Relaxed structures from a DFT study of atomic F adsorbed on Al-terminated RuAl(100) precovered with 11.2 F per nm²

They can include metastable forms and reference structures, such as a clean host or a free molecule. Learned potentials proposed many of the starting structures, and made any amorphous part.

A slab (Al48F13Ru36), relaxed in rev-vdW-DF2 with the first 48 atoms held:
97
Lattice="10.7907 0 0 -4.1503 9.9606 0 0 0 25" pbc="T T F"
Al 0 0 6
Al 4.15 0.83 6
Al 8.3 1.66 6
Al 1.66 2.49 6
Al 5.81 3.32 6
Al -0.83 4.15 6
Al 3.32 4.98 6
Al 7.471 5.81 6
Al 0.83 6.64 6
Al 4.98 7.471 6
Al -1.66 8.3 6
Al 2.49 9.131 6
Ru 2.075 0.415 7.496
Ru 6.225 1.245 7.496
Ru -0.415 2.075 7.496
Ru 3.735 2.905 7.496
Ru 7.886 3.735 7.496
Ru 1.245 4.565 7.496
Ru 5.395 5.395 7.496
Ru -1.245 6.225 7.496
Ru 2.905 7.056 7.496
Ru 7.055 7.886 7.496
Ru 0.415 8.716 7.496
Ru 4.565 9.546 7.496
Al 0 0 8.993
Al 4.15 0.83 8.993
Al 8.3 1.66 8.993
Al 1.66 2.49 8.993
Al 5.81 3.32 8.993
Al -0.83 4.15 8.993
Al 3.32 4.98 8.993
Al 7.471 5.81 8.993
Al 0.83 6.64 8.993
Al 4.98 7.471 8.993
Al -1.66 8.3 8.993
Al 2.49 9.131 8.993
Ru 2.075 0.415 10.489
Ru 6.225 1.245 10.489
Ru -0.415 2.075 10.489
Ru 3.735 2.905 10.489
Ru 7.886 3.735 10.489
Ru 1.245 4.565 10.489
Ru 5.395 5.395 10.489
Ru -1.245 6.225 10.489
Ru 2.905 7.056 10.489
Ru 7.055 7.886 10.489
Ru 0.415 8.716 10.489
Ru 4.565 9.546 10.489
Al 4.146 0.833 11.895
Al 0.023 0.009 12.001
Al 8.284 1.692 12.015
Al 1.668 2.485 11.988
Al 5.845 3.342 11.976
Al -0.808 4.135 11.979
Al 3.321 4.956 12.001
Al 7.45 5.824 11.95
Al 0.794 6.643 12.015
Al 4.97 7.477 11.979
Al -1.666 8.26 11.975
Al 2.494 9.128 11.974
Ru 2.189 0.36 13.471
Ru 6.12 1.229 13.477
Ru -0.396 2.071 13.525
Ru 3.829 2.822 13.47
Ru 7.901 3.836 13.509
Ru 1.256 4.549 13.525
Ru 5.412 5.418 13.489
Ru -1.332 6.173 13.509
Ru 2.892 7.06 13.464
Ru 7.041 7.861 13.489
Ru 0.389 8.82 13.478
Ru 4.556 9.556 13.464
Al 0.014 0.01 14.899
Al 8.292 1.682 14.88
Al 1.708 2.458 14.873
Al 3.316 4.965 14.899
Al 0.806 6.64 14.88
Al -0.774 4.113 14.998
Al 5.882 3.382 15.104
Al 4.841 7.563 15.077
Al -1.691 8.21 15.105
Al 2.507 9.119 15.083
Al 7.225 5.973 15.405
Al 4.069 0.882 15.705
F 6.76 4.465 16.345
F -2.352 6.981 16.344
F 3.658 8.352 16.289
F 1.39 9.862 16.314
F 2.571 1.882 16.355
F 5.054 2.34 16.354
F 5.877 6.873 16.363
F -1.048 9.373 16.357
F 7.954 1.588 16.523
F 0.763 6.987 16.523
F 3.514 4.912 16.566
F -4.014 9.808 16.566
F -0.861 4.17 16.663

A slab (Al48F13Ru36), relaxed in rev-vdW-DF2 with the first 48 atoms held:
97
Lattice="10.7907 0 0 -4.1503 9.9606 0 0 0 25" pbc="T T F"
Al 0 0 6
Al 4.15 0.83 6
Al 8.3 1.66 6
Al 1.66 2.49 6
Al 5.81 3.32 6
Al -0.83 4.15 6
Al 3.32 4.98 6
Al 7.471 5.81 6
Al 0.83 6.64 6
Al 4.98 7.471 6
Al -1.66 8.3 6
Al 2.49 9.131 6
Ru 2.075 0.415 7.496
Ru 6.225 1.245 7.496
Ru -0.415 2.075 7.496
Ru 3.735 2.905 7.496
Ru 7.886 3.735 7.496
Ru 1.245 4.565 7.496
Ru 5.395 5.395 7.496
Ru -1.245 6.225 7.496
Ru 2.905 7.056 7.496
Ru 7.055 7.886 7.496
Ru 0.415 8.716 7.496
Ru 4.565 9.546 7.496
Al 0 0 8.993
Al 4.15 0.83 8.993
Al 8.3 1.66 8.993
Al 1.66 2.49 8.993
Al 5.81 3.32 8.993
Al -0.83 4.15 8.993
Al 3.32 4.98 8.993
Al 7.471 5.81 8.993
Al 0.83 6.64 8.993
Al 4.98 7.471 8.993
Al -1.66 8.3 8.993
Al 2.49 9.131 8.993
Ru 2.075 0.415 10.489
Ru 6.225 1.245 10.489
Ru -0.415 2.075 10.489
Ru 3.735 2.905 10.489
Ru 7.886 3.735 10.489
Ru 1.245 4.565 10.489
Ru 5.395 5.395 10.489
Ru -1.245 6.225 10.489
Ru 2.905 7.056 10.489
Ru 7.055 7.886 10.489
Ru 0.415 8.716 10.489
Ru 4.565 9.546 10.489
Al -1.664 8.303 11.895
Al 4.185 0.852 11.976
Al 8.323 1.645 11.979
Al 1.661 2.466 12.001
Al 5.79 3.334 11.95
Al -0.866 4.153 12.015
Al 3.31 4.987 11.979
Al 7.464 5.77 11.975
Al 0.833 6.638 11.974
Al 5.003 7.479 12.001
Al 2.474 9.163 12.015
Al -4.142 9.955 11.988
Ru 2.169 0.332 13.471
Ru 6.241 1.346 13.509
Ru -0.404 2.059 13.525
Ru 3.752 2.928 13.489
Ru 7.798 3.682 13.509
Ru 1.232 4.569 13.464
Ru 5.38 5.371 13.489
Ru -1.271 6.329 13.477
Ru 2.896 7.066 13.464
Ru 7.169 7.831 13.471
Ru 0.31 8.7 13.477
Ru 4.585 9.541 13.525
Al 1.656 2.474 14.899
Al -0.854 4.15 14.88
Al 4.994 7.48 14.899
Al 2.481 9.153 14.88
Al -4.103 9.929 14.873
Al 8.357 1.623 14.998
Al 4.222 0.892 15.104
Al 3.181 5.073 15.077
Al 7.44 5.72 15.104
Al 0.848 6.629 15.083
Al 5.565 3.483 15.405
Al -1.74 8.354 15.704
F 5.1 1.975 16.344
F 6.779 4.492 16.344
F 1.998 5.862 16.288
F -0.27 7.373 16.313
F 4.217 4.383 16.363
F -2.708 6.884 16.355
F -3.239 9.353 16.354
F -0.756 9.811 16.355
F -0.897 4.497 16.523
F 2.145 9.059 16.523
F 1.854 2.422 16.565
F 5.117 7.317 16.565
F 8.271 1.679 16.663

A slab (Al48F13Ru36), relaxed in rev-vdW-DF2 with the first 48 atoms held:
97
Lattice="10.7907 0 0 -4.1503 9.9606 0 0 0 25" pbc="T T F"
Al 0 0 6
Al 4.15 0.83 6
Al 8.3 1.66 6
Al 1.66 2.49 6
Al 5.81 3.32 6
Al -0.83 4.15 6
Al 3.32 4.98 6
Al 7.471 5.81 6
Al 0.83 6.64 6
Al 4.98 7.471 6
Al -1.66 8.3 6
Al 2.49 9.131 6
Ru 2.075 0.415 7.496
Ru 6.225 1.245 7.496
Ru -0.415 2.075 7.496
Ru 3.735 2.905 7.496
Ru 7.886 3.735 7.496
Ru 1.245 4.565 7.496
Ru 5.395 5.395 7.496
Ru -1.245 6.225 7.496
Ru 2.905 7.056 7.496
Ru 7.055 7.886 7.496
Ru 0.415 8.716 7.496
Ru 4.565 9.546 7.496
Al 0 0 8.993
Al 4.15 0.83 8.993
Al 8.3 1.66 8.993
Al 1.66 2.49 8.993
Al 5.81 3.32 8.993
Al -0.83 4.15 8.993
Al 3.32 4.98 8.993
Al 7.471 5.81 8.993
Al 0.83 6.64 8.993
Al 4.98 7.471 8.993
Al -1.66 8.3 8.993
Al 2.49 9.131 8.993
Ru 2.075 0.415 10.489
Ru 6.225 1.245 10.489
Ru -0.415 2.075 10.489
Ru 3.735 2.905 10.489
Ru 7.886 3.735 10.489
Ru 1.245 4.565 10.489
Ru 5.395 5.395 10.489
Ru -1.245 6.225 10.489
Ru 2.905 7.056 10.489
Ru 7.055 7.886 10.489
Ru 0.415 8.716 10.489
Ru 4.565 9.546 10.489
Al 10.749 0.009 11.909
Al -1.638 8.303 11.876
Al 4.116 0.804 12.005
Al 8.28 1.692 11.974
Al 1.68 2.471 12.015
Al 5.811 3.338 11.976
Al -0.829 4.148 12.02
Al 3.337 4.972 11.993
Al 7.471 5.819 11.998
Al 0.862 6.607 11.951
Al 5.006 7.479 11.998
Al 2.463 9.145 12.012
Ru 1.925 0.266 13.5
Ru 6.183 1.304 13.516
Ru -0.415 2 13.514
Ru 3.799 2.896 13.53
Ru 7.866 3.74 13.497
Ru 1.269 4.566 13.491
Ru 5.402 5.393 13.524
Ru -1.216 6.331 13.476
Ru 2.906 7.049 13.493
Ru 7.199 7.982 13.463
Ru 0.333 8.598 13.478
Ru 4.57 9.62 13.458
Al 4.089 0.76 14.834
Al 5.004 7.505 14.789
Al 1.669 2.471 14.901
Al -0.816 4.151 14.871
Al 2.474 9.14 14.862
Al 7.542 5.884 15.025
Al 8.23 1.71 15.093
Al 3.332 4.946 15.096
Al 0.966 6.539 15.132
Al 5.94 3.57 15.371
Al 6.327 9.848 15.401
Al -1.514 8.425 15.68
F 6.953 2.338 16.33
F 4.417 4.055 16.346
F 2.204 5.763 16.328
F -2.535 7.036 16.307
F 5.509 8.327 16.303
F 9.399 1.028 16.383
F 6.83 4.901 16.372
F -0.065 7.374 16.371
F -2.985 9.491 16.375
F -0.525 9.879 16.376
F -0.902 4.342 16.544
F 2.488 9.146 16.546
F 1.747 2.43 16.578

A slab (Al48F13Ru36), relaxed in rev-vdW-DF2 with the first 48 atoms held:
97
Lattice="10.7907 0 0 -4.1503 9.9606 0 0 0 25" pbc="T T F"
Al 0 0 6
Al 4.15 0.83 6
Al 8.3 1.66 6
Al 1.66 2.49 6
Al 5.81 3.32 6
Al -0.83 4.15 6
Al 3.32 4.98 6
Al 7.471 5.81 6
Al 0.83 6.64 6
Al 4.98 7.471 6
Al -1.66 8.3 6
Al 2.49 9.131 6
Ru 2.075 0.415 7.496
Ru 6.225 1.245 7.496
Ru -0.415 2.075 7.496
Ru 3.735 2.905 7.496
Ru 7.886 3.735 7.496
Ru 1.245 4.565 7.496
Ru 5.395 5.395 7.496
Ru -1.245 6.225 7.496
Ru 2.905 7.056 7.496
Ru 7.055 7.886 7.496
Ru 0.415 8.716 7.496
Ru 4.565 9.546 7.496
Al 0 0 8.993
Al 4.15 0.83 8.993
Al 8.3 1.66 8.993
Al 1.66 2.49 8.993
Al 5.81 3.32 8.993
Al -0.83 4.15 8.993
Al 3.32 4.98 8.993
Al 7.471 5.81 8.993
Al 0.83 6.64 8.993
Al 4.98 7.471 8.993
Al -1.66 8.3 8.993
Al 2.49 9.131 8.993
Ru 2.075 0.415 10.489
Ru 6.225 1.245 10.489
Ru -0.415 2.075 10.489
Ru 3.735 2.905 10.489
Ru 7.886 3.735 10.489
Ru 1.245 4.565 10.489
Ru 5.395 5.395 10.489
Ru -1.245 6.225 10.489
Ru 2.905 7.056 10.489
Ru 7.055 7.886 10.489
Ru 0.415 8.716 10.489
Ru 4.565 9.546 10.489
Al 4.095 0.826 11.927
Al 5.814 3.281 11.906
Al 7.47 5.844 11.882
Al 8.251 1.67 12.007
Al 1.682 2.5 12.008
Al -0.832 4.148 11.977
Al 3.352 4.979 12.009
Al 0.817 6.676 12.012
Al 4.997 7.433 12
Al -1.623 8.324 11.988
Al 2.51 9.121 11.977
Al 6.637 9.944 12.001
Ru 2.071 0.43 13.505
Ru 6.039 1.225 13.515
Ru -0.435 2.09 13.471
Ru 3.827 2.865 13.523
Ru 7.8 3.897 13.484
Ru 1.245 4.579 13.46
Ru 5.563 5.238 13.521
Ru -1.33 6.213 13.475
Ru 2.926 7.046 13.53
Ru 7.14 7.826 13.479
Ru 0.446 8.816 13.515
Ru 4.566 9.519 13.51
Al 8.278 1.651 14.774
Al 3.337 4.978 14.91
Al 0.828 6.66 14.888
Al 5.023 7.412 14.856
Al 6.616 9.955 14.911
Al -0.82 4.168 15.049
Al 2.55 9.107 14.993
Al 1.507 2.612 15.065
Al -1.587 8.344 15.088
Al 3.828 0.981 15.437
Al 6.024 3.035 15.46
Al 7.365 5.896 15.711
F 7.556 2.201 16.309
F 0.296 3.393 16.283
F -1.963 4.866 16.302
F 2.468 1.877 16.378
F 5.875 6.919 16.364
F -2.42 7.325 16.366
F -0.741 9.423 16.363
F 4.982 1.956 16.499
F 6.364 4.484 16.485
F 0.499 6.58 16.534
F 0.02 0.011 16.59
F 3.431 4.779 16.575
F 2.511 9.224 16.662

A slab (Al48F12Ru36), relaxed in rev-vdW-DF2 with the first 48 atoms held:
96
Lattice="10.7907 0 0 -4.1503 9.9606 0 0 0 25" pbc="T T F"
Al 0 0 6
Al 4.15 0.83 6
Al 8.3 1.66 6
Al 1.66 2.49 6
Al 5.81 3.32 6
Al -0.83 4.15 6
Al 3.32 4.98 6
Al 7.471 5.81 6
Al 0.83 6.64 6
Al 4.98 7.471 6
Al -1.66 8.3 6
Al 2.49 9.131 6
Ru 2.075 0.415 7.496
Ru 6.225 1.245 7.496
Ru -0.415 2.075 7.496
Ru 3.735 2.905 7.496
Ru 7.886 3.735 7.496
Ru 1.245 4.565 7.496
Ru 5.395 5.395 7.496
Ru -1.245 6.225 7.496
Ru 2.905 7.056 7.496
Ru 7.055 7.886 7.496
Ru 0.415 8.716 7.496
Ru 4.565 9.546 7.496
Al 0 0 8.993
Al 4.15 0.83 8.993
Al 8.3 1.66 8.993
Al 1.66 2.49 8.993
Al 5.81 3.32 8.993
Al -0.83 4.15 8.993
Al 3.32 4.98 8.993
Al 7.471 5.81 8.993
Al 0.83 6.64 8.993
Al 4.98 7.471 8.993
Al -1.66 8.3 8.993
Al 2.49 9.131 8.993
Ru 2.075 0.415 10.489
Ru 6.225 1.245 10.489
Ru -0.415 2.075 10.489
Ru 3.735 2.905 10.489
Ru 7.886 3.735 10.489
Ru 1.245 4.565 10.489
Ru 5.395 5.395 10.489
Ru -1.245 6.225 10.489
Ru 2.905 7.056 10.489
Ru 7.055 7.886 10.489
Ru 0.415 8.716 10.489
Ru 4.565 9.546 10.489
Al 10.747 0.009 11.907
Al -1.637 8.3 11.882
Al 4.114 0.813 11.979
Al 8.285 1.693 11.979
Al 1.675 2.493 12.025
Al 5.819 3.332 11.968
Al -0.804 4.139 12.03
Al 3.328 4.976 12.002
Al 7.47 5.821 11.966
Al 0.864 6.607 11.977
Al 4.983 7.481 12.005
Al 2.473 9.122 12.021
Ru 0.329 8.669 13.45
Ru 1.917 0.274 13.502
Ru 6.185 1.292 13.509
Ru -0.407 1.988 13.527
Ru 3.817 2.859 13.508
Ru 7.873 3.746 13.491
Ru 5.452 5.398 13.489
Ru -1.276 6.295 13.453
Ru 7.198 7.987 13.465
Ru 4.571 9.622 13.464
Ru 1.275 4.572 13.574
Ru 2.905 7.033 13.582
Al 5.009 7.5 14.8
Al 4.083 0.764 14.852
Al 1.685 2.482 14.93
Al -0.818 4.145 14.899
Al 3.406 4.914 14.922
Al 0.801 6.646 14.921
Al 2.467 9.134 14.886
Al 7.54 5.889 15.041
Al 8.216 1.721 15.097
Al 5.911 3.58 15.354
Al 6.324 9.848 15.407
Al -1.509 8.409 15.663
F 6.918 2.353 16.32
F 4.357 4.159 16.328
F -2.524 7.029 16.325
F 5.511 8.322 16.315
F 9.378 1.019 16.382
F 6.799 4.907 16.37
F -0.036 7.331 16.37
F -2.986 9.482 16.367
F -0.527 9.852 16.382
F 1.767 2.388 16.606
F -1.017 4.222 16.57
F 2.495 9.244 16.567
